Relaxed structures from a DFT study of Al on Mo's site at the stacking fault on (110) in MoSi2 (I4/mmm)

They can include metastable forms and reference structures, such as a clean host or a free molecule. Learned potentials proposed many of the starting structures, and made any amorphous part.

A guest at one site (AlMo43Si88), relaxed in r2SCAN:
132
Lattice="9.035 0 0 4.4965 7.8366 0 -2.2587 0 24.8242" pbc="T T T"
Si 1.115 0.645 1.176
Si 5.632 0.645 1.176
Mo 3.383 1.959 1.176
Mo 7.901 1.959 1.175
Si 5.651 3.272 1.176
Si 10.169 3.272 1.176
Si 3.363 4.564 1.176
Si 7.88 4.563 1.177
Mo 5.631 5.877 1.175
Mo 10.149 5.877 1.176
Si 7.9 7.191 1.176
Si 12.417 7.191 1.176
Mo 0.001 0 3.44
Si 2.271 1.314 3.441
Si 6.786 1.313 3.44
Si 4.495 2.603 3.442
Si 9.015 2.604 3.44
Mo 2.248 3.919 3.441
Mo 6.766 3.917 3.44
Si 4.517 5.232 3.439
Si 9.035 5.231 3.441
Si 6.746 6.522 3.439
Si 11.263 6.523 3.441
Mo 9.015 7.835 3.441
Si 1.112 0.644 5.703
Si 5.632 0.644 5.703
Mo 3.383 1.959 5.71
Mo 7.9 1.958 5.702
Si 5.655 3.273 5.703
Si 10.169 3.273 5.703
Si 3.363 4.561 5.698
Si 7.88 4.563 5.707
Mo 5.631 5.877 5.702
Mo 10.149 5.877 5.713
Si 7.899 7.192 5.697
Si 12.417 7.191 5.707
Mo 4.531 0.005 7.975
Si 2.248 1.306 7.975
Si 6.796 1.307 7.959
Si 4.518 2.611 7.974
Si 9.005 2.61 7.96
Mo 2.235 3.912 7.975
Mo 6.769 3.926 7.957
Si 4.51 5.23 7.956
Si 9.028 5.224 7.966
Si 6.753 6.525 7.956
Si 11.27 6.53 7.966
Mo 4.494 7.829 7.957
Si 1.165 0.632 10.225
Si 5.712 0.606 10.215
Al 3.383 1.959 10.183
Mo 7.9 1.959 10.228
Si 1.053 3.312 10.215
Si 5.601 3.286 10.225
Si 3.4 4.539 10.211
Si 7.889 4.582 10.216
Mo 5.631 5.878 10.211
Mo 10.149 5.878 10.216
Si 3.373 7.173 10.216
Si 7.863 7.216 10.211
Si 3.395 0.639 12.408
Si 7.93 0.628 12.43
Mo 1.13 1.951 12.423
Mo 5.635 1.967 12.423
Si 3.37 3.279 12.408
Si 7.87 3.291 12.429
Si 5.653 4.559 12.44
Si 10.165 4.571 12.445
Mo 3.368 5.883 12.448
Mo 7.892 5.872 12.449
Si 5.608 7.197 12.439
Si 10.132 7.185 12.445
Mo 2.253 0.006 14.673
Mo 6.779 0 14.677
Si 0.004 1.32 14.681
Si 4.531 1.31 14.675
Si 2.234 2.61 14.675
Si 6.761 2.6 14.681
Mo 4.512 3.914 14.673
Mo 9.021 3.92 14.677
Si 2.261 5.229 14.685
Si 6.777 5.231 14.687
Si 4.485 6.526 14.687
Si 9 6.527 14.685
Si -1.146 0.644 16.945
Si 3.371 0.646 16.944
Mo 1.125 1.959 16.94
Mo 5.641 1.96 16.94
Si 3.395 3.274 16.943
Si 7.911 3.275 16.945
Si 1.103 4.563 16.947
Si 5.618 4.563 16.945
Mo 3.372 5.877 16.944
Mo 7.89 5.878 16.944
Si 5.643 7.193 16.945
Si 10.159 7.193 16.947
Mo 2.259 0 19.208
Mo 6.776 0 19.207
Si 0.011 1.315 19.207
Si 4.527 1.314 19.207
Si 2.238 2.605 19.208
Si 6.755 2.604 19.207
Mo 4.507 3.918 19.208
Mo 9.024 3.919 19.207
Si 2.258 5.232 19.209
Si 6.775 5.232 19.209
Si 4.487 6.523 19.209
Si 9.004 6.523 19.209
Si -1.144 0.646 21.472
Si 3.373 0.646 21.472
Mo 1.124 1.959 21.471
Mo 5.642 1.959 21.472
Si 3.392 3.273 21.472
Si 7.91 3.273 21.472
Si 1.104 4.564 21.473
Si 5.621 4.564 21.472
Mo 3.372 5.878 21.472
Mo 7.89 5.878 21.472
Si 5.641 7.191 21.473
Si 10.158 7.191 21.472
Mo 2.259 0 23.736
Mo 6.776 0 23.736
Si 0.01 1.314 23.736
Si 4.527 1.314 23.736
Si 2.238 2.604 23.736
Si 6.756 2.605 23.736
Mo 4.507 3.918 23.736
Mo 9.024 3.918 23.735
Si 2.258 5.232 23.736
Si 6.775 5.232 23.737
Si 4.487 6.523 23.736
Si 9.004 6.523 23.737

A guest at one site (AlMo43Si88), relaxed in r2SCAN:
132
Lattice="9.035 0 0 4.4965 7.8366 0 -2.2587 0 24.8242" pbc="T T T"
Si 1.116 0.646 1.155
Si 5.631 0.646 1.165
Mo 3.385 1.96 1.175
Mo 7.899 1.962 1.179
Si 5.651 3.273 1.168
Si 10.168 3.273 1.165
Si 3.363 4.563 1.165
Si 7.88 4.564 1.168
Mo 5.633 5.875 1.179
Mo 10.147 5.877 1.175
Si 7.9 7.19 1.165
Si 12.415 7.19 1.155
Mo 0 0 3.423
Mo 4.517 0 3.44
Si 2.275 1.318 3.412
Si 6.782 1.312 3.424
Si 4.497 2.605 3.434
Si 9.017 2.607 3.423
Mo 2.248 3.918 3.439
Si 4.514 5.23 3.423
Si 9.035 5.232 3.434
Si 6.749 6.525 3.424
Si 11.256 6.519 3.413
Mo 6.766 3.918 3.471
Si 1.132 0.66 5.603
Si 12.4 7.177 5.604
Si 5.625 0.651 5.693
Mo 7.91 1.942 5.719
Mo 3.376 1.955 5.702
Si 5.642 3.267 5.705
Si 10.166 3.28 5.688
Si 3.365 4.556 5.688
Si 7.89 4.57 5.706
Mo 5.621 5.894 5.718
Mo 10.155 5.882 5.702
Si 7.907 7.186 5.694
Al 4.497 7.836 7.881
Mo 4.518 0 7.99
Si 2.262 1.314 7.968
Si 6.756 1.335 7.972
Si 4.486 2.605 7.969
Si 9.017 2.646 7.969
Mo 2.249 3.919 7.968
Mo 6.766 3.918 7.992
Si 4.515 5.19 7.968
Si 9.047 5.231 7.969
Si 6.777 6.502 7.972
Si 11.271 6.522 7.967
Si 5.664 0.649 10.228
Mo 3.368 1.951 10.227
Mo 7.931 1.952 10.21
Si 1.112 3.272 10.232
Si 5.597 3.275 10.221
Si 3.385 4.565 10.232
Si 7.935 4.562 10.221
Mo 5.601 5.886 10.21
Mo 10.164 5.886 10.228
Si 7.868 7.187 10.228
Si 1.125 0.653 10.267
Si 3.371 7.184 10.266
Si 3.402 0.644 12.442
Mo 1.118 1.966 12.444
Mo 5.641 1.96 12.429
Si 3.361 3.272 12.447
Si 7.874 3.272 12.441
Si 5.657 4.565 12.441
Si 10.17 4.564 12.447
Mo 3.378 5.871 12.443
Mo 7.89 5.877 12.43
Si 10.129 7.194 12.443
Si 7.917 0.651 12.454
Si 5.614 7.185 12.454
Mo 2.261 0 14.675
Mo 6.772 0 14.674
Si 0.012 1.311 14.696
Si 4.528 1.313 14.691
Si 2.238 2.607 14.694
Si 6.752 2.607 14.691
Mo 4.508 3.918 14.673
Mo 9.022 3.918 14.673
Si 2.258 5.23 14.694
Si 6.779 5.229 14.691
Si 4.483 6.525 14.696
Si 9.002 6.523 14.691
Mo 1.124 1.959 16.943
Mo 5.642 1.959 16.942
Mo 3.372 5.878 16.942
Mo 7.89 5.878 16.943
Si -1.147 0.644 16.954
Si 3.371 0.645 16.953
Si 3.396 3.275 16.952
Si 7.912 3.275 16.952
Si 1.101 4.562 16.952
Si 5.619 4.562 16.952
Si 5.643 7.192 16.953
Si 10.16 7.192 16.953
Mo 2.259 0 19.208
Mo 6.776 0 19.207
Si 0.011 1.314 19.211
Si 4.529 1.315 19.212
Si 2.238 2.604 19.212
Si 6.755 2.604 19.211
Mo 4.507 3.919 19.207
Mo 9.025 3.918 19.208
Si 2.259 5.233 19.212
Si 6.776 5.233 19.211
Si 4.486 6.522 19.212
Si 9.003 6.522 19.211
Si -1.145 0.645 21.47
Si 3.373 0.646 21.471
Mo 1.124 1.959 21.472
Mo 5.642 1.959 21.472
Si 3.393 3.273 21.471
Si 7.91 3.273 21.471
Si 1.104 4.564 21.471
Si 5.621 4.564 21.471
Mo 3.372 5.878 21.472
Mo 7.889 5.877 21.472
Si 5.641 7.191 21.471
Si 10.158 7.191 21.47
Mo 2.259 0 23.736
Mo 6.776 0 23.736
Si 0.011 1.314 23.729
Si 4.527 1.314 23.73
Si 2.239 2.605 23.73
Si 6.755 2.605 23.73
Mo 4.507 3.918 23.737
Mo 9.024 3.918 23.736
Si 2.259 5.232 23.73
Si 6.774 5.232 23.73
Si 4.487 6.522 23.73
Si 9.003 6.522 23.729

A guest at one site (AlMo43Si88), relaxed in r2SCAN:
132
Lattice="9.035 0 0 4.4965 7.8366 0 -2.2587 0 24.8242" pbc="T T T"
Si 1.111 0.644 1.155
Si 5.635 0.648 1.16
Mo 3.383 1.959 1.164
Mo 7.9 1.959 1.176
Si 5.654 3.275 1.155
Si 10.166 3.27 1.16
Si 3.367 4.565 1.161
Si 7.879 4.563 1.168
Mo 5.631 5.878 1.176
Mo 10.149 5.878 1.208
Si 7.896 7.19 1.161
Si 12.418 7.192 1.169
Mo 0.01 0.006 3.439
Si 2.256 1.307 3.362
Si 6.787 1.31 3.426
Si 4.509 2.612 3.362
Si 9.013 2.608 3.426
Mo 6.756 3.912 3.439
Si 4.515 5.235 3.427
Si 9.023 5.226 3.44
Si 6.747 6.52 3.426
Si 11.274 6.53 3.44
Mo 4.509 0.014 3.459
Mo 2.256 3.905 3.459
Si 1.106 0.641 5.705
Si 5.672 0.608 5.703
Al 3.383 1.959 5.691
Mo 7.9 1.959 5.709
Si 5.659 3.277 5.705
Si 10.129 3.31 5.703
Si 3.35 4.62 5.704
Si 7.871 4.559 5.7
Mo 5.631 5.878 5.708
Mo 10.148 5.878 5.71
Si 7.912 7.135 5.705
Si 12.426 7.196 5.7
Mo 0.007 0.003 7.981
Mo 4.51 0.011 7.965
Si 2.264 1.306 8.026
Si 6.79 1.307 7.976
Si 4.503 2.613 8.025
Si 9.011 2.611 7.975
Mo 2.256 3.908 7.965
Mo 6.76 3.916 7.981
Si 4.517 5.233 7.977
Si 9.023 5.224 7.966
Si 6.746 6.522 7.977
Si 11.275 6.531 7.966
Si 1.135 0.644 10.232
Si 5.666 0.648 10.227
Mo 3.383 1.959 10.228
Mo 7.901 1.959 10.219
Si 1.101 3.27 10.226
Si 5.631 3.274 10.233
Si 3.397 4.566 10.228
Si 7.904 4.564 10.221
Mo 5.631 5.878 10.225
Mo 10.149 5.878 10.188
Si 3.359 7.191 10.222
Si 7.866 7.189 10.227
Si 3.405 0.646 12.444
Si 7.919 0.647 12.44
Mo 1.124 1.961 12.428
Mo 5.641 1.957 12.429
Si 3.361 3.273 12.444
Si 7.882 3.271 12.44
Si 5.651 4.565 12.444
Si 10.166 4.571 12.437
Mo 3.368 5.88 12.428
Mo 7.895 5.875 12.427
Si 5.611 7.191 12.444
Si 10.131 7.184 12.437
Mo 2.258 0 14.67
Mo 6.776 -0.001 14.671
Si 0.011 1.312 14.688
Si 4.53 1.311 14.688
Si 2.235 2.606 14.688
Si 6.754 2.606 14.687
Mo 4.507 3.918 14.67
Mo 9.024 3.918 14.671
Si 2.26 5.23 14.688
Si 6.778 5.23 14.689
Si 4.484 6.525 14.688
Si 9.001 6.524 14.688
Si -1.147 0.644 16.948
Si 3.37 0.643 16.949
Mo 1.124 1.958 16.939
Mo 5.641 1.959 16.94
Si 3.395 3.274 16.948
Si 7.913 3.274 16.948
Si 1.101 4.562 16.949
Si 5.619 4.562 16.949
Mo 3.372 5.877 16.939
Mo 7.89 5.877 16.939
Si 5.644 7.193 16.949
Si 10.161 7.193 16.948
Mo 2.259 0 19.206
Mo 6.776 0 19.206
Si 0.011 1.314 19.207
Si 4.528 1.314 19.208
Si 2.237 2.604 19.207
Si 6.755 2.604 19.208
Mo 4.508 3.919 19.206
Mo 9.025 3.918 19.206
Si 2.259 5.233 19.208
Si 6.777 5.233 19.208
Si 4.486 6.522 19.208
Si 9.003 6.522 19.208
Si -1.145 0.645 21.466
Si 3.373 0.645 21.467
Mo 1.124 1.959 21.472
Mo 5.641 1.959 21.472
Si 3.393 3.273 21.467
Si 7.91 3.274 21.467
Si 1.103 4.564 21.467
Si 5.622 4.564 21.468
Mo 3.372 5.877 21.472
Mo 7.89 5.877 21.473
Si 5.641 7.191 21.467
Si 10.158 7.191 21.468
Mo 6.775 -0.001 23.737
Si 0.009 1.313 23.719
Si 4.528 1.313 23.727
Si 2.239 2.605 23.719
Si 6.755 2.605 23.727
Mo 4.508 3.919 23.737
Mo 9.023 3.921 23.741
Si 2.258 5.233 23.727
Si 6.776 5.232 23.729
Si 4.486 6.522 23.727
Si 9.004 6.522 23.729
Mo 6.757 7.834 23.741

A guest at one site (AlMo43Si88), relaxed in r2SCAN:
132
Lattice="9.035 0 0 4.4965 7.8366 0 -2.2587 0 24.8242" pbc="T T T"
Si 1.107 0.641 1.175
Si 5.674 0.609 1.175
Al 3.383 1.959 1.169
Mo 7.901 1.959 1.176
Si 5.659 3.278 1.175
Si 10.128 3.31 1.175
Si 3.352 4.618 1.175
Si 7.875 4.561 1.174
Mo 5.631 5.877 1.176
Mo 10.149 5.877 1.178
Si 7.911 7.137 1.175
Si 12.422 7.194 1.174
Mo 0.011 0.006 3.445
Mo 4.511 0.012 3.43
Si 6.788 1.31 3.45
Si 9.013 2.608 3.45
Mo 2.255 3.906 3.43
Mo 6.755 3.912 3.445
Si 4.515 5.235 3.45
Si 9.023 5.225 3.437
Si 6.747 6.519 3.45
Si 11.274 6.529 3.437
Si 2.26 1.309 3.512
Si 4.506 2.609 3.512
Si 1.108 0.642 5.721
Si 5.633 0.647 5.715
Mo 3.383 1.959 5.721
Mo 7.901 1.959 5.708
Si 5.658 3.276 5.72
Si 10.168 3.271 5.715
Si 3.365 4.563 5.715
Si 7.876 4.561 5.707
Mo 5.631 5.877 5.709
Mo 10.149 5.878 5.679
Si 7.898 7.191 5.715
Si 12.422 7.194 5.707
Mo 0 0 7.975
Si 2.27 1.311 7.981
Si 6.789 1.311 7.974
Si 4.497 2.608 7.981
Si 9.012 2.607 7.973
Mo 2.247 3.921 7.972
Mo 6.767 3.919 7.975
Si 4.52 5.23 7.974
Si 9.037 5.23 7.97
Si 6.743 6.525 7.973
Si 11.261 6.525 7.97
Mo 9.016 7.834 7.972
Si 1.141 0.647 10.222
Si 5.661 0.647 10.221
Mo 3.383 1.959 10.217
Mo 7.9 1.959 10.218
Si 1.105 3.271 10.221
Si 5.624 3.272 10.222
Si 3.391 4.566 10.222
Si 7.909 4.566 10.22
Mo 5.631 5.877 10.218
Mo 10.149 5.878 10.216
Si 3.353 7.189 10.22
Si 7.871 7.189 10.221
Si 3.401 0.648 12.435
Si 7.919 0.647 12.434
Mo 1.124 1.959 12.429
Mo 5.641 1.959 12.43
Si 3.363 3.27 12.435
Si 7.881 3.271 12.434
Si 5.65 4.566 12.435
Si 10.167 4.566 12.434
Mo 3.372 5.877 12.43
Mo 7.89 5.877 12.429
Si 5.612 7.189 12.435
Si 10.129 7.188 12.434
Mo 2.258 0 14.671
Mo 6.775 -0.001 14.671
Si 0.011 1.311 14.681
Si 4.529 1.311 14.682
Si 2.235 2.606 14.681
Si 6.753 2.606 14.681
Mo 4.506 3.918 14.671
Mo 9.024 3.918 14.671
Si 2.26 5.23 14.681
Si 6.778 5.23 14.682
Si 4.484 6.525 14.681
Si 9.001 6.524 14.681
Si -1.148 0.643 16.94
Si 3.37 0.643 16.941
Mo 1.124 1.959 16.94
Mo 5.641 1.959 16.94
Si 3.396 3.275 16.94
Si 7.912 3.275 16.94
Si 1.101 4.562 16.941
Si 5.619 4.563 16.941
Mo 3.372 5.877 16.94
Mo 7.89 5.877 16.941
Si 5.643 7.192 16.941
Si 10.16 7.192 16.941
Mo 6.776 0 19.206
Si 0.01 1.314 19.192
Si 4.529 1.314 19.2
Si 2.239 2.605 19.192
Si 6.755 2.605 19.2
Mo 4.508 3.919 19.206
Mo 9.023 3.921 19.209
Si 2.259 5.233 19.2
Si 6.777 5.233 19.203
Si 4.486 6.522 19.2
Si 9.003 6.522 19.203
Mo 6.757 7.834 19.209
Si -1.148 0.643 21.451
Si 3.376 0.648 21.458
Mo 1.124 1.959 21.456
Mo 5.641 1.959 21.471
Si 3.396 3.275 21.452
Si 7.907 3.27 21.458
Si 1.108 4.565 21.458
Si 5.62 4.563 21.466
Mo 3.372 5.878 21.471
Mo 7.89 5.878 21.502
Si 5.637 7.19 21.458
Si 10.159 7.192 21.467
Mo 6.787 0.007 23.733
Si 0 1.308 23.656
Si 4.528 1.31 23.723
Si 2.249 2.611 23.656
Si 6.755 2.608 23.723
Mo 4.496 3.912 23.733
Si 2.255 5.235 23.723
Si 6.764 5.225 23.737
Si 4.489 6.521 23.723
Si 9.016 6.53 23.737
Mo 2.251 0.014 23.75
Mo 9.032 3.905 23.75

A guest at one site (AlMo43Si88), relaxed in r2SCAN:
132
Lattice="9.035 0 0 4.4965 7.8366 0 -2.2587 0 24.8242" pbc="T T T"
Si 1.114 0.649 1.187
Mo 3.391 1.946 1.162
Mo 7.89 1.953 1.179
Si 5.649 3.275 1.187
Si 10.157 3.266 1.173
Si 3.375 4.571 1.173
Si 7.883 4.561 1.187
Mo 5.643 5.884 1.179
Mo 10.141 5.89 1.163
Si 12.418 7.187 1.187
Si 5.642 0.651 1.252
Si 7.89 7.185 1.252
Mo 0 0 3.442
Si 9.013 2.603 3.444
Mo 2.249 3.918 3.412
Mo 6.766 3.918 3.442
Si 4.519 5.233 3.444
Mo 4.518 0 3.456
Si 2.267 1.311 3.452
Si 6.791 1.316 3.459
Si 4.501 2.605 3.452
Si 9.031 5.231 3.452
Si 6.741 6.52 3.458
Si 11.265 6.525 3.453
Si 1.112 0.644 5.71
Si 5.631 0.645 5.718
Mo 3.381 1.963 5.704
Mo 7.901 1.96 5.707
Si 5.654 3.275 5.71
Si 10.172 3.275 5.707
Si 3.36 4.562 5.707
Si 7.878 4.562 5.71
Mo 5.631 5.877 5.707
Mo 10.151 5.875 5.704
Si 7.901 7.192 5.718
Si 12.42 7.193 5.71
Mo 0.001 0 7.975
Mo 4.518 0 7.976
Si 2.271 1.312 7.97
Si 6.79 1.312 7.971
Si 4.495 2.607 7.97
Si 9.013 2.607 7.969
Mo 2.248 3.919 7.974
Mo 6.766 3.919 7.975
Si 4.519 5.23 7.969
Si 9.037 5.23 7.97
Si 6.743 6.525 7.97
Si 11.261 6.525 7.97
Si 1.143 0.648 10.216
Si 5.661 0.648 10.218
Mo 3.383 1.959 10.218
Mo 7.901 1.959 10.218
Si 1.105 3.271 10.217
Si 5.623 3.271 10.217
Si 3.391 4.566 10.216
Si 7.909 4.566 10.217
Mo 5.631 5.877 10.217
Mo 10.149 5.878 10.218
Si 3.354 7.189 10.217
Si 7.871 7.189 10.217
Si 3.402 0.648 12.43
Si 7.919 0.648 12.43
Mo 1.124 1.959 12.429
Mo 5.642 1.959 12.43
Si 3.364 3.271 12.431
Si 7.882 3.271 12.431
Si 5.65 4.566 12.43
Si 10.167 4.566 12.431
Mo 3.372 5.877 12.43
Mo 7.89 5.877 12.429
Si 5.612 7.189 12.429
Si 10.13 7.189 12.431
Mo 2.259 0 14.672
Mo 6.776 0 14.672
Si 0.011 1.312 14.677
Si 4.53 1.312 14.677
Si 2.236 2.607 14.677
Si 6.754 2.607 14.678
Mo 4.506 3.918 14.672
Mo 9.024 3.918 14.673
Si 2.259 5.229 14.678
Si 6.778 5.229 14.677
Si 4.483 6.524 14.676
Si 9.002 6.524 14.677
Si -1.148 0.644 16.937
Si 3.372 0.644 16.929
Mo 1.122 1.962 16.943
Mo 5.642 1.959 16.94
Si 3.395 3.275 16.937
Si 7.913 3.274 16.94
Si 1.101 4.562 16.94
Si 5.619 4.562 16.937
Mo 3.371 5.877 16.94
Mo 7.891 5.874 16.943
Si 5.642 7.192 16.929
Si 10.161 7.192 16.937
Mo 2.258 0 19.191
Mo 6.776 0 19.205
Si 0.007 1.311 19.195
Si 4.531 1.316 19.189
Si 2.241 2.605 19.195
Si 6.754 2.603 19.203
Mo 4.507 3.918 19.205
Mo 9.024 3.918 19.235
Si 2.26 5.233 19.203
Si 6.772 5.231 19.195
Si 4.482 6.52 19.188
Si 9.006 6.525 19.195
Si 3.382 0.651 21.395
Si 5.631 7.186 21.395
Si -1.145 0.649 21.46
Mo 1.131 1.946 21.485
Mo 5.63 1.953 21.468
Si 3.389 3.275 21.46
Si 7.898 3.266 21.474
Si 1.116 4.571 21.474
Si 5.624 4.561 21.46
Mo 3.383 5.884 21.468
Mo 7.882 5.891 21.485
Si 10.159 7.188 21.46
Al 2.259 0 23.736
Mo 6.776 0 23.736
Si 4.536 1.319 23.736
Si -0.031 1.351 23.736
Si 6.751 2.602 23.736
Si 2.227 2.658 23.736
Mo 4.507 3.918 23.736
Mo 9.024 3.918 23.736
Si 2.263 5.235 23.736
Si 6.787 5.178 23.736
Si 4.478 6.518 23.735
Si 9.045 6.486 23.736
